Relaxed crystal structures

NaCoO2 (I-42d), relaxed in r2SCAN+U:
{"group": "I-42d", "cell": {"a": 4.91, "c": 8.816}, "sites": [["Na", "4b", 0, 0, 0.5], ["Co", "4a", 0, 0, 0], ["O", "8d", 0.1713, 0.25, 0.125]]}

Na5Co3O8 (P1), relaxed in r2SCAN+U:
{"group": "P1", "cell": {"a": 5.263, "b": 5.373, "c": 6.952, "alpha": 104.62, "beta": 106.04, "gamma": 107.52}, "sites": [["Na", "1a", 0, 0, 0], ["Na", "1a", 0.113, 0.6021, 0.2297], ["Na", "1a", 0.2593, 0.2549, 0.491], ["Na", "1a", 0.4983, 0.4916, 0.9799], ["Na", "1a", 0.8806, 0.3819, 0.7387], ["Co", "1a", 0.3833, 0.8799, 0.7299], ["Co", "1a", 0.578, 0.0725, 0.2253], ["Co", "1a", 0.774, 0.7671, 0.499], ["O", "1a", 0.0521, 0.5926, 0.5327], ["O", "1a", 0.1064, 0.0663, 0.7131], ["O", "1a", 0.2795, 0.7738, 0.9964], ["O", "1a", 0.4933, 0.3951, 0.2847], ["O", "1a", 0.5319, 0.9716, 0.4797], ["O", "1a", 0.621, 0.6705, 0.7022], ["O", "1a", 0.6702, 0.1706, 0.9486], ["O", "1a", 0.8457, 0.8845, 0.2754]]}

BaCo2O4 (I-4), relaxed in r2SCAN+U:
{"group": "I-4", "cell": {"a": 5.6, "c": 7.237}, "sites": [["Ba", "2b", 0, 0, 0.5], ["Co", "2a", 0, 0, 0], ["Co", "2c", 0, 0.5, 0.25], ["O", "8g", 0.1352, 0.2289, 0.1509]]}

Ca5Co3O8 (F222), relaxed in r2SCAN+U:
{"group": "F222", "cell": {"a": 6.544, "b": 9.07, "c": 13.079}, "sites": [["Ca", "4a", 0, 0, 0], ["Ca", "8g", 0, 0, 0.2526], ["Ca", "8h", 0.25, 0.25, 0.6193], ["Co", "4b", 0, 0, 0.5], ["Co", "8h", 0.25, 0.25, 0.1282], ["O", "8f", 0, 0.2627, 0], ["O", "8j", 0.0107, 0.25, 0.25], ["O", "16k", 0.2449, 0.0132, 0.379]]}

CoPtO3 (Fddd), relaxed in r2SCAN+U:
{"group": "Fddd", "origin": 2, "cell": {"a": 6.058, "b": 8.089, "c": 18.575}, "sites": [["Pt", "16g", 0.125, 0.125, 0.7049], ["Co", "16g", 0.125, 0.125, 0.0516], ["O", "16e", 0.8572, 0.125, 0.125], ["O", "32h", 0.6301, 0.3733, 0.0286]]}
